Relaxed structures from a DFT study of interstitial Cu at the 90° Shockley partial in Si (Fd-3m)

They can include metastable forms and reference structures, such as a clean host or a free molecule. Learned potentials proposed many of the starting structures, and made any amorphous part.

The defect in the dipole's cell (CuSi576, charge -1), relaxed in r2SCAN:
577
Lattice="18.8602 -18.9094 0.0129 21.0645 18.9094 -0.0214 0 0 15.3992" pbc="T T T"
Si 19.643 -16.151 0.021
Si 21.83 -15.35 0.022
Si 15.069 -12.998 0.015
Si 21.737 -12.993 0.014
Si 17.29 -12.205 0.017
Si 23.921 -12.163 0.013
Si 10.544 -9.862 0.016
Si 17.257 -9.84 0.012
Si 23.894 -9.821 0.008
Si 19.481 -9.055 0.011
Si 19.511 -6.695 0.01
Si 26.119 -6.699 -0.001
Si 8.258 -5.884 0.01
Si 15.066 -5.898 0.004
Si 21.738 -5.904 0.007
Si 28.332 -5.932 0.021
Si 28.373 -3.586 0.027
Si 15.165 -3.532 0.004
Si 21.842 -3.545 0.007
Si 3.678 -2.76 0.022
Si 17.437 -2.758 0.003
Si 24.074 -2.754 -0.002
Si 17.74 -0.409 0.011
Si 1.095 0.397 0.04
Si 20.264 2.745 0.004
Si 34.013 2.708 0.01
Si 7.341 2.789 0.002
Si 13.748 2.892 0.016
Si 29.329 3.431 0.036
Si 22.513 3.541 0.002
Si 36.224 3.547 0.003
Si 15.957 3.603 0.006
Si 29.362 5.83 0.019
Si 16.017 5.939 0.008
Si 22.621 5.899 0.002
Si 31.604 6.649 0.001
Si 18.228 6.709 0.002
Si 24.866 6.674 0.003
Si 24.893 9.042 0.002
Si 11.64 9.061 -0.01
Si 18.246 9.056 0.005
Si 13.846 9.826 0.023
Si 20.456 9.844 0
Si 27.128 9.826 0.013
Si 20.42 12.199 0
Si 27.102 12.202 0.001
Si 16.015 12.939 -0.009
Si 22.629 12.991 -0.004
Si 22.534 15.35 -0.005
Si 18.099 16.131 -0.009
Si 3.356 -0.4 0.088
Si 7.63 0.426 0.072
Si 13.82 12.159 0.055
Si 30.588 -2.853 0.152
Si 13.351 0.61 0.262
Si 31.128 -0.608 0.647
Si 11.138 0.615 1.254
Si 33.33 -0.604 1.656
Si 11.718 -3.426 1.806
Si 10.581 2.866 1.76
Si 16.323 -16.148 1.941
Si 18.524 -15.347 1.945
Si 18.42 -12.99 1.939
Si 25.024 -12.961 1.923
Si 13.893 -12.256 1.938
Si 20.628 -12.2 1.937
Si 13.889 -9.864 1.93
Si 20.592 -9.844 1.933
Si 27.183 -9.821 1.906
Si 16.128 -9.065 1.939
Si 29.401 -9.097 1.925
Si 9.428 -9.04 1.943
Si 22.8 -9.044 1.934
Si 29.393 -6.777 1.931
Si 16.161 -6.689 1.94
Si 22.826 -6.694 1.931
Si 9.433 -6.636 1.931
Si 18.407 -5.91 1.937
Si 25.041 -5.91 1.924
Si 11.684 -5.825 1.869
Si 25.129 -3.558 1.924
Si 18.511 -3.547 1.939
Si 33.738 -2.895 1.931
Si 20.76 -2.754 1.929
Si 14.055 -2.703 1.908
Si 21.042 -0.403 1.913
Si 27.597 -0.428 1.878
Si 23.312 0.389 1.862
Si 37.708 0.401 1.919
Si 23.621 2.738 1.917
Si 4.079 2.758 1.936
Si 16.97 2.754 1.936
Si 32.727 3.385 1.926
Si 19.197 3.544 1.933
Si 25.913 3.488 1.913
Si 6.229 3.606 1.907
Si 12.715 3.728 1.921
Si 32.717 5.801 1.919
Si 19.3 5.9 1.929
Si 25.989 5.865 1.92
Si 12.736 6.035 1.93
Si 14.951 6.738 1.934
Si 21.525 6.693 1.928
Si 8.341 6.766 1.862
Si 28.265 9.027 1.937
Si 14.951 9.066 1.944
Si 21.556 9.053 1.928
Si 17.151 9.847 1.931
Si 23.781 9.842 1.926
Si 17.112 12.19 1.93
Si 23.754 12.207 1.925
Si 19.305 12.987 1.924
Si 25.978 13.006 1.927
Si 19.206 15.337 1.917
Si 21.392 16.141 1.918
Si 21.081 18.5 1.929
Si 31.586 -6.012 2.018
Si 4.832 -3.537 1.95
Si 27.345 -2.787 1.953
Si 7.056 -2.707 1.957
Si 14.532 -0.375 2.008
Si 4.485 0.412 2.006
Si 16.749 0.399 1.96
Si 30.377 2.645 2.023
Si 28.249 6.628 1.958
Si 31.564 -3.688 2.085
Si 6.796 -0.34 2.11
Si 29.795 0.338 2.303
Si 11.236 -0.343 3.463
Si 34.245 0.336 3.673
Si 9.471 3.682 3.695
Si 26.084 -9.071 3.838
Si 12.773 -9.032 3.847
Si 26.084 -6.743 3.849
Si 12.789 -6.633 3.825
Si 24.063 -2.761 3.845
Si 10.658 -2.649 3.754
Si 24.287 -0.406 3.822
Si 36.56 -0.417 3.788
Si 1.101 0.402 3.85
Si 26.505 0.369 3.775
Si 33.982 2.704 3.824
Si 13.689 2.781 3.828
Si 22.526 3.536 3.844
Si 36.207 3.531 3.835
Si 22.632 5.899 3.847
Si 9.45 6.006 3.764
Si 24.878 6.679 3.845
Si 24.911 9.055 3.846
Si 27.146 12.25 3.847
Si 22.617 12.983 3.848
Si 22.514 15.339 3.843
Si 18.099 16.145 3.841
Si 19.648 -16.148 3.869
Si 21.833 -15.345 3.87
Si 15.061 -13.012 3.858
Si 21.732 -12.994 3.863
Si 17.284 -12.216 3.861
Si 23.924 -12.196 3.857
Si 10.545 -9.87 3.862
Si 17.257 -9.851 3.859
Si 23.885 -9.853 3.855
Si 19.482 -9.063 3.858
Si 19.513 -6.704 3.856
Si 28.299 -6.042 3.852
Si 15.05 -5.872 3.863
Si 21.736 -5.908 3.854
Si 8.32 -5.803 3.864
Si 28.318 -3.734 3.859
Si 21.838 -3.553 3.85
Si 34.805 -3.607 3.885
Si 15.125 -3.495 3.869
Si 8.309 -3.389 3.854
Si 3.651 -2.769 3.866
Si 17.416 -2.745 3.866
Si 3.334 -0.408 3.873
Si 17.724 -0.396 3.921
Si 13.434 0.424 3.901
Si 19.993 0.394 3.872
Si 20.275 2.745 3.854
Si 26.983 2.696 3.875
Si 7.298 2.89 3.858
Si 15.906 3.553 3.857
Si 29.355 5.821 3.913
Si 15.994 5.905 3.859
Si 31.605 6.635 3.853
Si 18.21 6.688 3.853
Si 11.643 6.771 3.851
Si 18.235 9.04 3.854
Si 11.635 9.091 3.857
Si 13.853 9.816 3.877
Si 20.444 9.836 3.853
Si 27.15 9.858 3.855
Si 13.834 12.138 3.908
Si 20.409 12.193 3.85
Si 16.011 12.959 3.864
Si 30.452 -2.871 4.017
Si 29.319 3.422 3.972
Si 7.709 0.601 4.125
Si 29.891 -0.619 4.506
Si 9.911 0.607 5.126
Si 27.687 -0.617 5.519
Si 10.449 2.851 5.628
Si 11.709 -3.436 5.739
Si 33.4 -0.424 5.709
Si 37.689 0.394 5.711
Si 8.355 6.745 5.713
Si 21.097 18.508 5.746
Si 16.3 -16.155 5.785
Si 18.508 -15.358 5.791
Si 18.41 -12.999 5.79
Si 25.021 -12.947 5.796
Si 13.937 -12.209 5.784
Si 20.619 -12.21 5.788
Si 20.582 -9.855 5.786
Si 13.91 -9.833 5.771
Si 27.189 -9.831 5.759
Si 16.145 -9.051 5.782
Si 22.789 -9.062 5.779
Si 29.395 -9.068 5.792
Si 9.427 -9.046 5.789
Si 16.175 -6.684 5.778
Si 22.807 -6.716 5.781
Si 29.387 -6.746 5.8
Si 9.433 -6.645 5.784
Si 31.592 -6.002 5.84
Si 18.418 -5.909 5.781
Si 25.017 -5.945 5.774
Si 11.679 -5.833 5.763
Si 4.817 -3.554 5.781
Si 18.526 -3.55 5.779
Si 25.074 -3.609 5.776
Si 27.283 -2.899 5.762
Si 20.773 -2.755 5.779
Si 33.688 -2.787 5.788
Si 7.026 -2.71 5.771
Si 14.017 -2.697 5.819
Si 21.062 -0.406 5.79
Si 4.32 0.406 5.823
Si 16.592 0.406 5.846
Si 23.3 0.399 5.773
Si 16.96 2.748 5.784
Si 23.603 2.749 5.78
Si 4.079 2.77 5.784
Si 19.194 3.537 5.777
Si 25.874 3.521 5.782
Si 32.852 3.511 5.779
Si 6.236 3.627 5.8
Si 12.662 3.583 5.755
Si 12.704 5.929 5.762
Si 19.298 5.896 5.777
Si 25.976 5.888 5.78
Si 32.78 5.883 5.773
Si 14.917 6.696 5.785
Si 21.527 6.685 5.774
Si 28.231 6.664 5.81
Si 14.934 9.036 5.8
Si 21.556 9.045 5.774
Si 28.257 9.047 5.787
Si 17.14 9.822 5.78
Si 23.781 9.831 5.773
Si 17.111 12.166 5.779
Si 23.749 12.196 5.769
Si 19.299 12.987 5.774
Si 25.971 12.991 5.77
Si 19.205 15.345 5.77
Si 21.396 16.145 5.769
Si 31.563 -3.679 5.892
Si 6.528 -0.375 5.883
Si 14.269 -0.336 5.947
Si 30.629 2.679 5.879
Si 31.207 0.367 6.146
Si 9.816 -0.374 7.311
Si 26.766 0.323 7.537
Si 10.408 -2.682 7.597
Si 24.45 -0.415 7.641
Si 34.504 0.387 7.596
Si 9.466 3.675 7.588
Si 9.441 5.997 7.641
Si 19.637 -16.152 7.719
Si 21.826 -15.352 7.72
Si 15.07 -12.993 7.716
Si 21.733 -12.995 7.714
Si 17.29 -12.202 7.717
Si 23.918 -12.167 7.711
Si 10.547 -9.861 7.716
Si 17.257 -9.838 7.713
Si 23.89 -9.826 7.708
Si 12.783 -9.051 7.699
Si 19.481 -9.055 7.711
Si 26.096 -9.046 7.684
Si 12.813 -6.668 7.675
Si 19.511 -6.695 7.711
Si 26.11 -6.709 7.699
Si 8.259 -5.884 7.709
Si 15.067 -5.897 7.706
Si 21.736 -5.906 7.707
Si 28.321 -5.945 7.72
Si 28.352 -3.605 7.725
Si 34.786 -3.612 7.7
Si 8.185 -3.511 7.698
Si 15.167 -3.532 7.704
Si 21.842 -3.548 7.708
Si 3.677 -2.759 7.72
Si 17.438 -2.757 7.705
Si 24.073 -2.757 7.7
Si 17.742 -0.409 7.713
Si 36.711 -0.41 7.67
Si 1.084 0.395 7.73
Si 19.979 0.396 7.695
Si 20.266 2.745 7.706
Si 27.024 2.679 7.665
Si 34.023 2.722 7.701
Si 7.341 2.789 7.701
Si 13.748 2.892 7.717
Si 29.329 3.432 7.736
Si 22.515 3.541 7.706
Si 15.958 3.603 7.707
Si 36.231 3.553 7.702
Si 29.369 5.831 7.718
Si 16.017 5.939 7.709
Si 22.622 5.899 7.704
Si 11.646 6.74 7.682
Si 18.228 6.709 7.703
Si 24.867 6.675 7.707
Si 31.607 6.655 7.693
Si 24.894 9.042 7.703
Si 11.639 9.063 7.69
Si 18.246 9.056 7.705
Si 13.845 9.829 7.725
Si 20.456 9.845 7.698
Si 27.129 9.826 7.714
Si 20.42 12.201 7.695
Si 27.103 12.202 7.701
Si 16.007 12.956 7.696
Si 22.629 12.992 7.695
Si 22.533 15.351 7.693
Si 18.092 16.135 7.694
Si 30.56 -2.869 7.844
Si 3.349 -0.4 7.781
Si 7.631 0.427 7.771
Si 13.816 12.163 7.758
Si 13.352 0.61 7.962
Si 31.071 -0.62 8.313
Si 11.138 0.615 8.955
Si 33.297 -0.576 9.343
Si 11.72 -3.426 9.505
Si 10.58 2.866 9.459
Si 16.319 -16.151 9.643
Si 18.519 -15.349 9.647
Si 18.417 -12.993 9.639
Si 25.022 -12.961 9.622
Si 13.906 -12.238 9.642
Si 20.624 -12.204 9.637
Si 13.899 -9.852 9.631
Si 20.588 -9.85 9.633
Si 27.181 -9.821 9.606
Si 16.133 -9.055 9.639
Si 22.794 -9.052 9.634
Si 29.4 -9.095 9.626
Si 9.429 -9.039 9.642
Si 29.389 -6.775 9.633
Si 16.167 -6.683 9.641
Si 22.817 -6.705 9.631
Si 9.434 -6.637 9.63
Si 18.409 -5.906 9.637
Si 25.028 -5.925 9.624
Si 11.685 -5.824 9.569
Si 25.113 -3.58 9.626
Si 4.832 -3.536 9.649
Si 18.515 -3.545 9.639
Si 33.712 -2.872 9.646
Si 20.762 -2.753 9.63
Si 14.055 -2.702 9.608
Si 27.579 -0.47 9.58
Si 21.049 -0.404 9.612
Si 23.316 0.387 9.563
Si 37.712 0.4 9.615
Si 23.628 2.734 9.616
Si 4.075 2.758 9.634
Si 16.973 2.754 9.636
Si 32.738 3.425 9.606
Si 19.199 3.545 9.632
Si 25.921 3.486 9.613
Si 6.226 3.606 9.605
Si 12.715 3.728 9.621
Si 32.733 5.843 9.617
Si 19.301 5.9 9.628
Si 25.996 5.861 9.62
Si 12.735 6.036 9.63
Si 14.95 6.739 9.634
Si 21.526 6.695 9.627
Si 8.34 6.766 9.562
Si 28.269 9.025 9.636
Si 14.951 9.067 9.644
Si 21.556 9.054 9.626
Si 17.15 9.849 9.629
Si 23.781 9.843 9.625
Si 17.111 12.193 9.627
Si 23.754 12.208 9.624
Si 19.306 12.984 9.62
Si 25.978 13.007 9.626
Si 19.209 15.333 9.612
Si 21.394 16.141 9.616
Si 21.082 18.5 9.625
Si 31.581 -6.004 9.72
Si 27.322 -2.812 9.653
Si 7.056 -2.707 9.656
Si 14.534 -0.376 9.708
Si 4.479 0.412 9.702
Si 16.75 0.4 9.66
Si 30.366 2.656 9.737
Si 28.254 6.625 9.658
Si 31.543 -3.678 9.787
Si 6.793 -0.34 9.807
Si 29.775 0.342 10.014
Cu 32.121 1.158 10.543
Si 11.237 -0.344 11.163
Si 34.301 0.334 11.402
Si 9.469 3.682 11.395
Si 26.083 -9.072 11.539
Si 12.775 -9.028 11.546
Si 26.082 -6.745 11.549
Si 12.792 -6.632 11.524
Si 24.06 -2.764 11.545
Si 10.659 -2.65 11.453
Si 24.292 -0.411 11.522
Si 36.621 -0.432 11.506
Si 1.102 0.402 11.548
Si 26.505 0.363 11.473
Si 33.954 2.708 11.54
Si 13.689 2.781 11.527
Si 22.529 3.536 11.541
Si 36.205 3.524 11.537
Si 22.634 5.9 11.546
Si 9.449 6.007 11.463
Si 24.88 6.679 11.541
Si 18.236 9.039 11.55
Si 24.912 9.056 11.544
Si 20.41 12.192 11.548
Si 27.146 12.249 11.546
Si 22.618 12.983 11.546
Si 22.516 15.34 11.542
Si 18.116 16.131 11.541
Si 19.645 -16.149 11.571
Si 21.831 -15.345 11.571
Si 15.06 -13.015 11.56
Si 21.731 -12.995 11.563
Si 17.283 -12.219 11.562
Si 23.923 -12.197 11.557
Si 10.548 -9.867 11.561
Si 17.256 -9.853 11.559
Si 23.884 -9.855 11.555
Si 19.48 -9.065 11.558
Si 19.512 -6.706 11.556
Si 28.297 -6.04 11.555
Si 15.051 -5.87 11.563
Si 21.734 -5.91 11.554
Si 8.321 -5.804 11.563
Si 28.311 -3.733 11.563
Si 21.838 -3.556 11.55
Si 34.811 -3.602 11.58
Si 15.126 -3.495 11.569
Si 8.31 -3.39 11.554
Si 3.652 -2.768 11.565
Si 17.417 -2.744 11.565
Si 3.334 -0.407 11.571
Si 17.726 -0.396 11.62
Si 13.434 0.423 11.599
Si 19.995 0.394 11.569
Si 20.279 2.745 11.553
Si 26.991 2.691 11.571
Si 7.296 2.891 11.557
Si 15.906 3.552 11.556
Si 29.363 5.819 11.613
Si 15.995 5.905 11.557
Si 31.61 6.644 11.556
Si 18.21 6.688 11.551
Si 11.642 6.772 11.551
Si 11.635 9.093 11.558
Si 13.853 9.819 11.576
Si 20.445 9.836 11.551
Si 27.151 9.857 11.552
Si 13.834 12.143 11.607
Si 16.014 12.962 11.56
Si 30.442 -2.86 11.724
Si 29.311 3.424 11.682
Si 7.705 0.601 11.824
Si 29.889 -0.607 12.23
Si 9.909 0.606 12.824
Si 27.676 -0.621 13.228
Si 10.448 2.85 13.327
Si 11.709 -3.435 13.438
Si 33.421 -0.437 13.415
Si 37.722 0.396 13.423
Si 8.355 6.746 13.414
Si 16.301 -16.159 13.486
Si 18.508 -15.36 13.495
Si 18.411 -13.002 13.49
Si 25.021 -12.947 13.496
Si 13.938 -12.206 13.484
Si 20.618 -12.211 13.489
Si 20.581 -9.856 13.486
Si 13.911 -9.832 13.469
Si 27.189 -9.83 13.459
Si 16.145 -9.05 13.481
Si 22.788 -9.064 13.479
Si 29.395 -9.066 13.493
Si 9.428 -9.046 13.487
Si 16.175 -6.685 13.477
Si 22.806 -6.719 13.48
Si 29.389 -6.744 13.5
Si 9.433 -6.646 13.485
Si 31.593 -5.998 13.54
Si 18.417 -5.909 13.479
Si 25.015 -5.948 13.474
Si 11.679 -5.832 13.462
Si 4.816 -3.554 13.481
Si 18.525 -3.552 13.477
Si 25.072 -3.614 13.475
Si 27.279 -2.9 13.468
Si 20.771 -2.756 13.476
Si 33.699 -2.799 13.488
Si 7.026 -2.71 13.47
Si 14.016 -2.696 13.517
Si 21.06 -0.409 13.487
Si 4.318 0.405 13.524
Si 16.592 0.406 13.543
Si 23.296 0.399 13.466
Si 16.96 2.748 13.483
Si 23.603 2.747 13.477
Si 4.079 2.77 13.484
Si 19.195 3.537 13.474
Si 25.875 3.522 13.473
Si 32.847 3.523 13.491
Si 6.236 3.628 13.501
Si 12.661 3.582 13.453
Si 12.704 5.927 13.461
Si 19.299 5.897 13.475
Si 25.977 5.888 13.475
Si 32.783 5.892 13.479
Si 14.916 6.695 13.483
Si 21.527 6.685 13.471
Si 28.231 6.663 13.505
Si 14.934 9.035 13.497
Si 21.556 9.046 13.473
Si 28.258 9.047 13.485
Si 17.142 9.818 13.475
Si 23.781 9.831 13.471
Si 17.115 12.16 13.472
Si 23.749 12.196 13.468
Si 19.304 12.981 13.475
Si 25.97 12.991 13.469
Si 19.214 15.335 13.471
Si 21.401 16.144 13.47
Si 21.119 18.51 13.457
Si 31.568 -3.674 13.59
Si 6.527 -0.375 13.583
Si 14.269 -0.336 13.645
Si 30.633 2.674 13.577
Si 31.235 0.373 13.856
Si 9.815 -0.374 15.01
Si 26.758 0.331 15.236
Si 10.407 -2.682 15.296
Si 24.441 -0.411 15.335
Si 34.517 0.372 15.301
Si 9.466 3.674 15.287
Si 9.441 5.997 15.34
Si 12.781 -9.053 15.396
Si 26.101 -9.039 15.384
Si 12.811 -6.668 15.374
Si 34.801 -3.636 15.39
Si 8.184 -3.51 15.398
Si 36.726 -0.413 15.366
Si 19.977 0.396 15.391
Si 27.021 2.69 15.362
Si 11.646 6.738 15.381
